Relaxed surfaces of TiSc11Co7B16 (P6/mmm)

Miller indices refer to the conventional cell with roughly a = 6.4 Å, c = 11.4 Å. A slab's termination, or an adsorbate's site, needn't be the most stable one. Unless it was free, the lattice is the bulk crystal's, which may come from another functional.

A (0001) slab (16 B, 7 Co, 11 Sc and 1 Ti atoms, net moment 10.8 μB), relaxed in r2SCAN with the first 12 atoms held:
35
Lattice="6.3504 0 0 -3.1752 5.4996 0 0 0 24.1146" pbc="T T F"
Ti 0 0 10.927
Sc 3.175 0 10.927
Sc -1.588 2.75 10.927
Sc 1.588 2.75 10.927
B 1.577 0.911 12.644
B 4.773 0.911 12.644
B 0 1.821 12.644
B 3.175 3.678 12.644
B -1.598 4.589 12.644
B 1.598 4.589 12.644
B 3.175 1.833 12.652
B 0 3.666 12.652
Sc 0 0 7.503
Sc 3.175 0 7.493
Sc -1.588 2.75 7.493
Sc 1.588 2.75 7.493
B 1.572 0.907 9.205
B 4.779 0.907 9.205
B 0 1.815 9.205
B 3.175 1.833 9.186
B 0 3.666 9.186
B 3.175 3.685 9.205
B -1.604 4.592 9.205
B 1.604 4.592 9.205
Sc 3.175 0 14.356
Sc -1.588 2.75 14.356
Sc 1.588 2.75 14.356
Sc 0 0 14.529
Co 1.996 1.152 16.543
Co 4.355 1.152 16.543
Co 0 2.304 16.543
Co 3.175 3.195 16.543
Co -1.18 4.347 16.543
Co 1.18 4.347 16.543
Co 0 0 17.2
